Relaxed structures from a DFT study of one W atom on free-standing graphene with a divacancy whose 4 rim atoms are replaced by O

They can include metastable forms and reference structures, such as a clean host or a free molecule. Learned potentials proposed many of the starting structures, and made any amorphous part.

A slab (C66O4W), relaxed in r2SCAN+rVV10:
71
Lattice="14.7285 0 0 -7.3642 12.7552 0 0 0 14" pbc="T T F"
O 0.342 2.152 5.776
W 14.11 1.049 7.027
C 0.818 2.506 7.063
O 1.968 0.445 7.399
C 2.022 1.829 7.459
C 0.659 3.905 7.501
C -0.601 4.554 7.636
C 12.836 2.389 7.729
C -1.844 3.824 7.738
C -4.277 12.449 7.736
C 3.14 2.504 7.824
C 1.853 4.613 7.758
C -0.623 5.985 7.79
C -4.378 11.032 7.826
C 4.296 0.365 7.936
C 3.093 3.927 7.869
C 11.666 4.565 7.901
C -3.078 5.996 7.894
C 1.835 6.024 7.901
C -1.853 6.708 7.86
C 0.596 6.713 7.874
C 10.421 6.723 7.949
C -1.866 8.136 7.914
C -4.318 8.151 7.92
C -3.102 8.865 7.913
C 9.174 8.876 7.933
C -5.581 10.274 7.871
C -3.125 10.291 7.913
O 7.926 10.967 7.905
C 11.614 1.725 8.041
C 4.34 1.784 7.995
C 10.427 3.874 8.042
C 4.3 4.621 8.033
C 9.197 6.019 8.03
C 3.056 6.733 8.021
C 0.586 8.129 7.973
C 7.95 8.153 8.009
C -0.643 8.841 7.969
C 6.725 8.869 8.04
C -0.65 10.26 8.04
C 6.725 10.29 8.011
C -1.883 10.978 7.999
C 11.559 0.329 8.149
C 5.536 2.485 8.126
C 10.399 2.454 8.127
C 5.529 3.909 8.121
C 6.747 4.612 8.148
C 9.203 4.599 8.09
C 4.291 6.036 8.059
C 6.741 6.032 8.108
C 5.516 6.74 8.096
C 7.965 6.741 8.057
C 3.045 8.146 8.073
C 5.505 8.159 8.086
C 1.811 8.837 8.062
C 4.276 8.858 8.103
C 1.809 10.253 8.132
C 4.274 10.27 8.126
C 0.574 10.965 8.13
C 5.505 10.973 8.076
C -1.858 12.39 8.057
O 5.451 12.392 8.057
C 6.726 0.344 8.166
C 9.164 0.34 8.224
C 6.747 1.766 8.19
C 9.179 1.755 8.213
C 7.962 2.477 8.209
C 7.974 3.895 8.166
C 3.029 10.952 8.171
C 0.58 12.381 8.192
C 3.019 12.37 8.205

A slab (C66O4W, net moment 4 μB), relaxed in r2SCAN+rVV10:
71
Lattice="14.7285 0 0 -7.3642 12.7552 0 0 0 14" pbc="T T F"
C 6.75 0.347 5.971
C 9.22 0.34 5.974
C 11.672 0.296 5.989
O 1.859 0.408 5.998
C 4.279 0.361 5.977
C 11.743 1.711 5.998
C 1.859 1.785 5.98
C 4.307 1.784 5.96
C 6.768 1.764 5.963
C 9.241 1.752 5.973
C 10.483 2.442 5.986
C 0.655 2.492 6.021
C 3.079 2.491 5.958
C 5.533 2.475 5.956
C 8 2.466 5.966
C 12.932 2.486 6.033
C -1.813 3.88 6.033
C 0.633 3.902 6.011
C 3.077 3.902 5.957
C 5.535 3.894 5.952
C 7.997 3.881 5.967
C 10.462 3.867 5.991
C -0.594 4.612 6.032
C 1.854 4.608 5.976
C 4.309 4.603 5.952
C 6.764 4.593 5.959
C 9.225 4.585 5.98
C 11.676 4.59 6.007
C -3.062 6.014 6.006
C -0.61 6.021 6.017
C 1.843 6.026 5.978
C 4.301 6.016 5.957
C 6.755 6.008 5.964
C 9.216 6.005 5.985
C -1.843 6.736 6.012
C 0.616 6.733 5.996
C 3.07 6.726 5.966
C 5.529 6.716 5.961
C 7.982 6.721 5.977
C 10.434 6.727 5.997
C 0.607 8.147 5.992
C 3.063 8.139 5.97
C 5.519 8.134 5.967
C 7.965 8.129 5.985
C -4.305 8.152 6
C -1.853 8.156 6.005
C 1.836 8.846 5.981
C 4.296 8.84 5.969
C 6.739 8.841 5.979
C -3.092 8.875 6.003
C -0.626 8.859 5.998
C 9.186 8.863 5.998
C 4.299 10.25 5.98
C -5.577 10.259 6.005
C -3.118 10.298 5.999
C -0.63 10.274 5.991
C 1.84 10.265 5.982
C 6.739 10.255 5.99
C 5.526 10.95 5.989
O 7.937 10.938 6.013
C -4.38 11.027 6.002
C -1.872 10.987 5.991
C 0.603 10.976 5.983
C 3.067 10.954 5.982
O 5.515 12.338 6.025
C -4.309 12.446 5.993
C -1.851 12.399 5.979
C 0.618 12.391 5.975
C 3.088 12.377 5.981
O -0.561 1.791 6.142
W 14.37 0.524 8.048

A slab (C66O4W), relaxed in r2SCAN+rVV10:
71
Lattice="14.7285 0 0 -7.3642 12.7552 0 0 0 14" pbc="T T F"
O 5.878 12.536 5.567
W 6.151 12.652 7.242
C 11.709 0.405 7.988
C 5.604 10.878 8.033
C 4.33 10.249 8.116
C 3.106 10.987 8.07
C 3.123 12.417 8.058
O 1.832 0.394 8.185
C 4.266 0.357 8.229
C 6.748 0.352 8.229
C 9.235 0.353 8.173
O -0.647 1.794 8.182
C 1.818 1.77 8.237
C 11.677 1.806 8.214
C 0.615 2.477 8.243
C -0.62 8.874 8.248
C 1.845 8.866 8.223
C -0.621 10.285 8.214
C 1.863 10.287 8.152
O 7.932 10.884 8.234
C -4.381 11.019 8.238
C -1.868 10.992 8.225
C 0.62 10.988 8.174
C -4.322 12.436 8.212
C -1.857 12.403 8.224
C 0.628 12.405 8.189
C 4.28 1.779 8.264
C 6.748 1.765 8.277
C 9.218 1.772 8.258
C 3.047 2.482 8.275
C 5.508 2.47 8.301
C 7.98 2.47 8.308
C 10.437 2.501 8.303
C 12.854 2.554 8.286
C -1.839 3.93 8.332
C 0.602 3.895 8.289
C 3.049 3.891 8.315
C -0.61 4.633 8.316
C 1.827 4.602 8.313
C -0.615 6.04 8.317
C 1.828 6.025 8.318
C 0.613 6.748 8.298
C 3.058 6.726 8.331
C -1.849 6.754 8.33
C 3.062 8.14 8.28
C -4.302 8.153 8.348
C -1.851 8.17 8.293
C 0.613 8.164 8.258
C 4.298 8.84 8.272
C 9.188 8.846 8.349
C -3.089 8.88 8.295
C 6.748 10.148 8.259
C -5.567 10.239 8.271
C -3.113 10.301 8.251
C 5.51 3.887 8.354
C 7.976 3.885 8.376
C 10.434 3.906 8.372
C 4.284 4.592 8.353
C 6.742 4.588 8.395
C 9.199 4.601 8.399
C 11.652 4.626 8.369
C -3.071 6.04 8.37
C 4.281 6.005 8.37
C 6.74 5.996 8.428
C 9.206 6.008 8.416
C 5.509 6.7 8.406
C 7.977 6.7 8.433
C 10.426 6.738 8.387
C 5.509 8.111 8.374
C 7.981 8.096 8.418
C 6.754 8.778 8.4

A slab (C66O4W, net moment 2 μB), relaxed in r2SCAN+rVV10:
71
Lattice="14.7285 0 0 -7.3642 12.7552 0 0 0 14" pbc="T T F"
O 7.216 12.396 5.887
O 13.46 1.933 6.148
C 12.613 2.623 6.928
W 13.803 0.348 7.201
C 11.641 0.466 7.282
C 11.495 1.863 7.312
C -1.923 3.925 7.382
C -0.639 4.544 7.559
C 3.118 12.447 7.552
C 9.215 0.37 7.72
C 10.337 2.535 7.702
C 0.553 3.748 7.738
C 11.605 4.625 7.712
C -0.624 5.974 7.693
C 1.881 10.291 7.744
C 3.122 11.014 7.675
C 9.159 1.785 7.815
C 10.373 3.935 7.808
C -3.092 6.029 7.842
C 1.812 5.977 7.826
C -1.85 6.717 7.77
C 0.601 6.703 7.772
C -1.84 8.136 7.839
C 0.618 8.135 7.79
C -0.608 8.847 7.809
C 1.851 8.861 7.794
C -0.602 10.267 7.834
C 4.375 10.338 7.789
C 0.63 10.982 7.78
C 5.655 11.054 7.818
C 0.626 12.403 7.81
C 6.752 0.346 7.917
C 0.586 2.265 7.856
C 1.781 4.531 7.852
C 3.045 6.718 7.888
C 3.073 8.156 7.853
C -3.074 8.857 7.934
C 4.31 8.895 7.894
C -1.846 10.972 7.913
C -1.837 12.384 7.95
C 4.295 0.341 8.009
C 1.846 1.737 7.991
C 4.289 1.766 8.025
C 6.729 1.766 7.98
C 3.064 2.456 8
C 5.501 2.474 8.03
C 7.937 2.485 7.958
C 3.03 3.869 7.959
C 5.488 3.895 8.046
C 7.938 3.906 8.017
C 4.258 4.594 8.005
C 9.16 4.629 7.977
C 4.267 6.014 7.977
C 9.18 6.034 8.03
C 5.494 6.731 8.029
C 10.415 6.737 7.975
C -4.298 8.151 7.997
C 5.508 8.153 7.997
C 6.759 10.24 8.006
C -3.087 10.276 7.964
C -4.343 10.998 8.032
C -4.283 12.415 8.041
O 1.908 0.348 8.092
C 6.713 4.609 8.062
C 6.718 6.026 8.074
C 7.952 6.733 8.083
C 7.963 8.135 8.086
C 6.746 8.837 8.051
C 9.195 8.854 8.056
C -5.549 10.246 8.061
O 7.976 10.902 8.113

A slab (C66O4W), relaxed in r2SCAN+rVV10:
71
Lattice="14.7285 0 0 -7.3642 12.7552 0 0 0 14" pbc="T T F"
O 13.153 1.845 5.602
O 6.015 12 6.669
W 13.6 1.097 7.047
C 5.694 10.875 7.345
C 4.38 10.296 7.539
C 0.613 2.357 7.611
C 3.151 11.035 7.647
O 1.914 0.375 7.69
C 1.865 1.764 7.722
C 1.874 8.879 7.736
C 4.332 8.873 7.733
C 6.82 10.175 7.72
C 1.909 10.313 7.729
O 8.008 10.866 7.696
C 3.078 2.473 7.846
C 0.593 3.815 7.763
C 1.817 4.569 7.809
C 1.836 6.006 7.823
C 0.623 6.729 7.834
C 3.069 6.73 7.837
C 0.64 8.158 7.805
C 3.091 8.16 7.767
C -4.333 11.005 7.842
C 0.655 11.001 7.84
C -4.279 12.427 7.793
C 4.303 0.352 7.878
C 4.3 1.775 7.917
C 3.056 3.888 7.859
C -0.613 4.574 7.936
C -0.602 6.003 7.938
C 4.288 6.018 7.929
C 5.531 8.137 7.897
C -0.588 8.864 7.863
C -5.528 10.23 7.857
C -3.072 10.289 7.908
C -0.58 10.284 7.864
C -1.828 10.986 7.895
C -1.824 12.397 7.92
C 3.161 12.474 7.871
C 6.765 0.357 7.999
C 9.241 0.379 8.049
C 11.68 0.527 7.999
C 5.51 2.48 8.034
C 4.281 4.602 7.955
C -1.825 6.735 8.045
C 5.515 6.725 8
C -1.817 8.154 7.968
C 6.774 8.806 7.957
C 9.218 8.849 8.024
C -3.055 8.871 7.989
C 0.648 12.417 7.96
C 6.736 1.774 8.092
C 5.504 3.899 8.064
C 6.735 6.024 8.14
C 7.987 8.123 8.084
C -4.275 8.157 8.083
C 9.168 1.789 8.247
C 7.94 2.49 8.224
C -1.852 3.901 8.198
C 6.726 4.611 8.177
C -3.062 6.04 8.203
C 7.971 6.73 8.182
C 10.438 6.748 8.204
C 11.544 1.869 8.344
C 12.78 2.519 8.258
C 7.951 3.91 8.275
C 9.176 4.641 8.336
C 11.651 4.633 8.318
C 9.2 6.042 8.262
C 10.337 2.547 8.396
C 10.399 3.949 8.397

A slab (C66O4W), relaxed in r2SCAN+rVV10:
71
Lattice="14.7285 0 0 -7.3642 12.7552 0 0 0 14" pbc="T T F"
O 13.619 1.89 5.582
C 12.733 2.567 6.348
C 11.493 1.856 6.583
C 11.64 0.481 6.748
C -1.86 3.924 6.798
C 10.337 2.544 6.915
C 10.393 3.944 7.024
C 11.646 4.629 7.004
C 9.165 1.792 7.112
C -0.613 4.566 7.06
C 3.133 12.46 7.112
C 9.22 0.373 7.15
C 9.184 4.63 7.216
C -3.063 6.032 7.19
C -0.604 5.998 7.19
C -1.828 6.732 7.22
W 13.703 0.83 7.264
C 7.949 2.491 7.267
C 0.597 3.803 7.285
C 7.958 3.907 7.288
C 1.837 6.004 7.339
C 9.207 6.033 7.312
C 0.621 6.725 7.302
C 10.44 6.738 7.305
C -1.822 8.154 7.328
C 0.643 10.998 7.349
C 0.634 12.414 7.299
C 6.757 0.356 7.375
C 6.739 1.774 7.372
C 5.516 2.482 7.443
C 3.056 3.892 7.447
C 5.511 3.9 7.429
C 1.816 4.568 7.363
C 4.285 4.604 7.438
C 6.736 4.608 7.38
C 4.29 6.018 7.42
C 6.742 6.019 7.404
C 3.067 6.729 7.39
C 5.52 6.723 7.434
C 7.979 6.722 7.397
C -4.276 8.15 7.403
C 0.637 8.153 7.355
C 3.087 8.16 7.416
C -3.058 8.87 7.406
C -0.594 8.862 7.357
C 1.869 8.876 7.406
C -0.592 10.281 7.383
C 1.899 10.31 7.391
C -1.837 10.985 7.438
C 3.141 11.039 7.403
C 4.301 0.356 7.526
C 4.303 1.778 7.507
C 0.6 2.36 7.469
C 3.08 2.479 7.513
C 5.53 8.137 7.476
C 7.993 8.115 7.46
C 6.774 8.806 7.5
C 9.219 8.842 7.489
C 4.324 8.876 7.489
C -3.079 10.289 7.479
C -1.832 12.397 7.454
C 1.861 1.783 7.569
C -5.533 10.234 7.603
C 4.365 10.307 7.589
C -4.339 11.009 7.577
C -4.288 12.436 7.602
O 1.915 0.385 7.681
C 6.809 10.185 7.659
O 8.001 10.868 7.745
C 5.648 10.916 7.853
O 5.83 12.129 8.418

A slab (C66O4W, net moment 2 μB), relaxed in r2SCAN+rVV10:
71
Lattice="14.7285 0 0 -7.3642 12.7552 0 0 0 14" pbc="T T F"
O 13.582 1.756 5.351
C 12.745 2.483 6.102
C 11.528 1.808 6.431
C 11.602 0.42 6.478
C -1.856 3.862 6.499
C 10.36 2.508 6.738
C -0.613 4.527 6.689
C 11.653 4.582 6.698
C 3.087 12.415 6.686
C 9.197 0.349 6.776
C 9.17 1.766 6.831
C 10.401 3.908 6.768
C -3.065 5.999 6.797
C -0.607 5.962 6.761
C -1.832 6.699 6.781
C 0.617 6.693 6.822
C -1.829 8.124 6.836
C 0.628 8.121 6.839
C -0.602 8.833 6.847
C 1.858 8.845 6.846
C 4.325 8.884 6.849
C 1.879 10.272 6.835
C 4.378 10.326 6.821
C 3.113 10.991 6.799
C 5.655 11.047 6.835
C 6.747 0.336 6.926
C 7.95 2.473 6.921
C 0.597 3.761 6.876
C 7.96 3.893 6.927
C 1.817 4.539 6.891
C 9.185 4.612 6.872
C 1.836 5.978 6.85
C 4.291 6.009 6.913
C 6.74 6.016 6.934
C 9.201 6.02 6.891
C 3.066 6.714 6.873
C 5.518 6.722 6.914
C 7.974 6.722 6.919
C 10.437 6.717 6.868
C -4.284 8.134 6.893
C 3.086 8.148 6.852
C 5.527 8.144 6.884
C 7.98 8.124 6.911
C -3.064 8.846 6.88
C 6.764 8.829 6.891
C 9.209 8.842 6.912
C -5.538 10.238 6.92
C 6.768 10.234 6.865
C -3.083 10.268 6.917
C -0.602 10.253 6.873
O 7.991 10.902 6.888
C -4.339 10.995 6.95
C -1.844 10.962 6.914
C 0.628 10.967 6.85
C 0.616 12.387 6.855
C 4.296 0.338 6.998
W 13.612 0.475 6.965
C 4.303 1.762 7.008
C 6.738 1.756 6.952
C 3.083 2.46 7.01
C 5.516 2.469 6.984
C 3.06 3.872 6.961
C 5.511 3.889 6.973
C 4.287 4.592 6.954
C 6.736 4.6 6.953
C -4.29 12.416 7.008
C -1.84 12.376 6.95
O 1.906 0.355 7.078
C 1.861 1.762 7.059
C 0.604 2.314 7.072
O 13.461 0.638 8.649

A slab (C66O4W), relaxed in r2SCAN+rVV10:
71
Lattice="14.7285 0 0 -7.3642 12.7552 0 0 0 14" pbc="T T F"
O 6.005 11.925 5.699
C 5.674 10.878 6.547
C 4.343 10.301 6.771
C 3.091 11.011 6.839
C 12.744 2.506 6.858
C 3.039 12.44 6.938
C 11.541 0.482 6.979
W 13.491 0.577 6.988
C 11.499 1.887 7.022
C 1.837 8.872 7.038
C 4.304 8.891 7.02
C 6.797 10.19 6.986
C 1.855 10.294 6.962
O 7.983 10.88 6.973
C 0.607 10.994 7.038
C 6.722 0.366 7.134
C 9.163 0.379 7.066
C 0.608 8.154 7.133
C 3.065 8.172 7.081
C -0.621 8.863 7.148
C -0.622 10.281 7.112
C -1.862 12.405 7.144
C 0.585 12.415 7.067
C 4.279 0.368 7.185
C 4.301 1.794 7.188
C 6.717 1.785 7.202
C 9.134 1.798 7.21
C 3.094 2.504 7.23
C 5.504 2.501 7.214
C 10.31 2.56 7.235
C -1.872 3.876 7.15
C 4.279 4.628 7.248
C 1.826 6.025 7.217
C 4.277 6.042 7.234
C 0.602 6.731 7.217
C 3.054 6.749 7.177
C -1.848 8.155 7.222
C 5.508 8.159 7.191
C -5.549 10.247 7.185
C -3.103 10.298 7.205
C -4.36 11.025 7.207
C -1.864 10.991 7.152
C -4.302 12.446 7.238
C 7.922 2.503 7.262
C 3.06 3.917 7.254
C 5.5 3.921 7.264
C 7.938 3.924 7.334
C 10.375 3.951 7.298
C -0.625 4.571 7.305
C 1.824 4.597 7.291
C 6.718 4.63 7.329
C 11.631 4.617 7.27
C -3.083 6.031 7.323
C -0.622 6 7.267
C -1.85 6.733 7.263
C 5.501 6.749 7.275
C -4.297 8.161 7.334
C 6.751 8.829 7.256
C -3.082 8.876 7.251
C 9.197 8.862 7.312
O 1.9 0.406 7.379
C 1.914 1.79 7.387
C 0.609 3.855 7.428
C 9.158 4.648 7.361
C 6.723 6.043 7.353
C 9.182 6.049 7.395
C 7.956 6.745 7.394
C 10.42 6.747 7.372
C 7.968 8.14 7.36
C 0.72 2.431 7.693
O -0.19 1.658 8.301

A slab (C66O4W, net moment 2 μB), relaxed in r2SCAN+rVV10:
71
Lattice="14.7285 0 0 -7.3642 12.7552 0 0 0 14" pbc="T T F"
O 5.885 12.215 5.603
C 5.652 10.943 6.039
C 6.802 10.206 6.227
O 7.992 10.895 6.203
C 4.357 10.34 6.288
O 1.894 0.404 6.398
C 3.075 8.187 6.447
C 5.515 8.162 6.397
C 6.762 8.828 6.393
C 4.312 8.904 6.367
C -5.543 10.256 6.382
C -4.35 11.03 6.442
C -4.296 12.45 6.447
C 4.286 0.375 6.509
C 1.847 1.792 6.477
C 4.284 1.799 6.512
C 3.063 2.499 6.487
C 3.038 3.913 6.499
C 1.798 4.591 6.53
C 4.265 4.627 6.506
C 1.82 6.029 6.526
C 4.272 6.044 6.479
C 5.501 6.749 6.472
C 3.052 6.755 6.477
C 7.976 8.142 6.488
C 0.625 8.18 6.544
C 1.858 8.904 6.487
C 9.204 8.869 6.488
C -3.089 10.312 6.525
C 1.894 10.336 6.536
C 3.14 11.061 6.518
C 6.748 0.381 6.631
C 6.72 1.8 6.647
C 0.583 2.37 6.561
C 5.495 2.506 6.57
C 0.576 3.834 6.609
C 5.489 3.924 6.559
C 6.713 4.636 6.61
C 6.723 6.047 6.553
C 0.607 6.751 6.571
C 7.958 6.75 6.577
C -4.29 8.176 6.589
C -1.834 8.176 6.62
C -3.071 8.893 6.579
C -0.603 8.888 6.581
C -0.597 10.307 6.584
C -1.846 11.01 6.561
C 0.638 11.022 6.609
C -1.841 12.42 6.561
C 7.923 2.519 6.743
C 7.935 3.937 6.715
C -0.625 4.594 6.745
C -0.616 6.022 6.674
C 9.184 6.063 6.68
C -1.842 6.757 6.694
C 10.422 6.765 6.682
C 0.631 12.441 6.674
C 9.219 0.404 6.796
C 9.157 4.666 6.766
C -3.08 6.056 6.756
C 3.146 12.486 6.809
W 13.837 0.763 6.894
C 9.144 1.822 6.854
C -1.869 3.908 6.939
C 10.375 3.976 6.891
C 11.63 4.648 6.881
C 10.311 2.584 6.972
C 11.642 0.528 7.11
C 11.508 1.91 7.147
C 12.758 2.532 7.137
O 14.348 0.184 8.397
